Relaxed surfaces of FePd3 (Pm-3m)

Miller indices refer to the conventional cell with roughly a = 3.9 Å. A slab's termination, or an adsorbate's site, needn't be the most stable one. Unless it was free, the lattice is the bulk crystal's, which may come from another functional.

A (111) slab (4 Fe and 12 Pd atoms, net moment 17.5 μB), relaxed in r2SCAN:
16
Lattice="5.4597 0 0 2.7298 4.7282 0 0 0 20.9667" pbc="T T F"
Pd 4.11 2.373 7.13
Pd 6.81 2.373 7.13
Pd 5.46 4.711 7.13
Fe 0 0 7.307
Fe 5.46 3.152 9.253
Pd 1.371 0.791 9.377
Pd 4.089 0.791 9.377
Pd 2.73 3.145 9.377
Pd 5.46 1.583 11.59
Pd 4.101 3.937 11.59
Pd 6.819 3.937 11.59
Fe 2.73 1.576 11.714
Fe 0 0 13.66
Pd 2.73 0.017 13.837
Pd 1.38 2.356 13.837
Pd 4.08 2.356 13.837

A (111) slab with O added as an adsorbate (12 Fe, 1 O and 36 Pd atoms, net moment 52.8 μB), relaxed in r2SCAN with the first 24 atoms held:
49
Lattice="8.1895 4.7282 0 0 9.4565 0 0 0 20.9667" pbc="T T F"
Pd 1.35 2.373 5.88
Pd 4.11 2.373 5.88
Pd 0 4.711 5.88
Pd 5.46 4.711 5.88
Pd 1.38 7.101 5.88
Pd 4.08 7.101 5.88
Pd 6.84 7.101 5.88
Pd 2.73 9.439 5.88
Pd 6.81 11.829 5.88
Fe 0 0 6.057
Fe 2.73 4.728 6.057
Fe 5.46 9.456 6.057
Fe 0 3.152 8.003
Fe 5.46 3.152 8.003
Fe 2.73 7.88 8.003
Pd 1.371 0.791 8.127
Pd 2.73 3.145 8.127
Pd 1.359 5.52 8.127
Pd 4.101 5.52 8.127
Pd 6.819 5.52 8.127
Pd 0 7.874 8.127
Pd 5.46 7.874 8.127
Pd 4.089 10.248 8.127
Pd 6.83 10.248 8.127
Pd 1.359 3.93 10.322
Pd 4.113 3.949 10.348
Pd 6.822 3.941 10.346
Pd 2.722 6.311 10.336
Pd 8.187 6.306 10.346
Pd 6.826 8.649 10.348
Pd 1.376 8.662 10.327
Pd 4.085 8.672 10.336
Pd 5.465 11.042 10.322
Fe 2.721 1.573 10.449
Fe 8.187 11.042 10.449
Fe 5.446 6.312 10.459
Fe 2.743 4.717 12.406
Fe 5.476 9.451 12.406
Fe 0.066 9.418 12.506
Pd 1.408 2.391 12.573
Pd 5.371 4.718 12.628
Pd 0.042 4.761 12.56
Pd 1.347 7.092 12.579
Pd 4.08 7.101 12.579
Pd 6.789 7.175 12.628
Pd 2.721 9.472 12.579
Pd 4.087 11.768 12.56
Pd 6.823 11.769 12.573
O 7.086 5.366 13.689

A (111) slab with O added as an adsorbate (12 Fe, 1 O and 36 Pd atoms, net moment 53.1 μB), relaxed in r2SCAN with the first 24 atoms held:
49
Lattice="8.1895 4.7282 0 0 9.4565 0 0 0 20.9667" pbc="T T F"
Pd 1.35 2.373 5.88
Pd 4.11 2.373 5.88
Pd 0 4.711 5.88
Pd 5.46 4.711 5.88
Pd 1.38 7.101 5.88
Pd 4.08 7.101 5.88
Pd 6.84 7.101 5.88
Pd 2.73 9.439 5.88
Pd 6.81 11.829 5.88
Fe 0 0 6.057
Fe 2.73 4.728 6.057
Fe 5.46 9.456 6.057
Fe 0 3.152 8.003
Fe 5.46 3.152 8.003
Fe 2.73 7.88 8.003
Pd 1.371 0.791 8.127
Pd 2.73 3.145 8.127
Pd 1.359 5.52 8.127
Pd 4.101 5.52 8.127
Pd 6.819 5.52 8.127
Pd 0 7.874 8.127
Pd 5.46 7.874 8.127
Pd 4.089 10.248 8.127
Pd 6.83 10.248 8.127
Pd 1.348 3.941 10.327
Pd 4.092 3.921 10.345
Pd 2.74 6.31 10.335
Pd 8.18 6.31 10.335
Pd 1.382 8.669 10.327
Pd 4.09 8.671 10.337
Pd 6.829 8.671 10.337
Pd 5.46 11.043 10.341
Pd 6.827 13.377 10.345
Fe 2.733 1.593 10.456
Fe 5.46 6.329 10.45
Fe 8.187 11.049 10.456
Fe 2.728 4.726 12.404
Fe 0.001 9.454 12.404
Fe 5.46 9.366 12.484
Pd 1.36 2.375 12.564
Pd 0.044 4.772 12.572
Pd 5.46 4.802 12.556
Pd 1.37 7.103 12.564
Pd 4.101 7.1 12.584
Pd 6.819 7.1 12.584
Pd 2.686 9.501 12.572
Pd 4.044 2.451 12.651
Pd 6.876 11.907 12.651
O 5.46 10.699 13.684

A (111) slab with CO added as an adsorbate (1 C, 12 Fe, 1 O and 36 Pd atoms, net moment 51.7 μB), relaxed in r2SCAN with the first 24 atoms held:
50
Lattice="8.1895 4.7282 0 0 9.4565 0 0 0 20.9667" pbc="T T F"
Pd 1.35 2.373 5.88
Pd 4.11 2.373 5.88
Pd 0 4.711 5.88
Pd 5.46 4.711 5.88
Pd 1.38 7.101 5.88
Pd 4.08 7.101 5.88
Pd 6.84 7.101 5.88
Pd 2.73 9.439 5.88
Pd 6.81 11.829 5.88
Fe 0 0 6.057
Fe 2.73 4.728 6.057
Fe 5.46 9.456 6.057
Fe 0 3.152 8.003
Fe 5.46 3.152 8.003
Fe 2.73 7.88 8.003
Pd 1.371 0.791 8.127
Pd 2.73 3.145 8.127
Pd 1.359 5.52 8.127
Pd 4.101 5.52 8.127
Pd 6.819 5.52 8.127
Pd 0 7.874 8.127
Pd 5.46 7.874 8.127
Pd 4.089 10.248 8.127
Pd 6.83 10.248 8.127
Pd 1.355 3.933 10.328
Pd 6.817 3.939 10.345
Pd 2.725 6.314 10.336
Pd 8.187 6.312 10.345
Pd 1.372 8.664 10.322
Pd 4.084 8.668 10.336
Pd 5.461 11.045 10.328
Pd 4.109 3.955 10.353
Fe 5.454 6.307 10.445
Pd 6.819 8.649 10.353
Fe 0.005 6.305 10.454
Fe 2.732 11.028 10.454
Fe 2.723 4.726 12.404
Fe 5.458 9.463 12.404
Fe 0.038 9.434 12.472
Pd 1.422 2.375 12.576
Pd 0.024 4.739 12.577
Pd 1.35 7.087 12.584
Pd 4.107 7.085 12.575
Pd 2.727 9.472 12.584
Pd 4.097 11.794 12.577
Pd 6.844 11.765 12.576
Pd 5.467 4.712 12.655
Pd 6.843 7.095 12.655
C 6.896 5.475 13.926
O 6.942 5.449 15.1
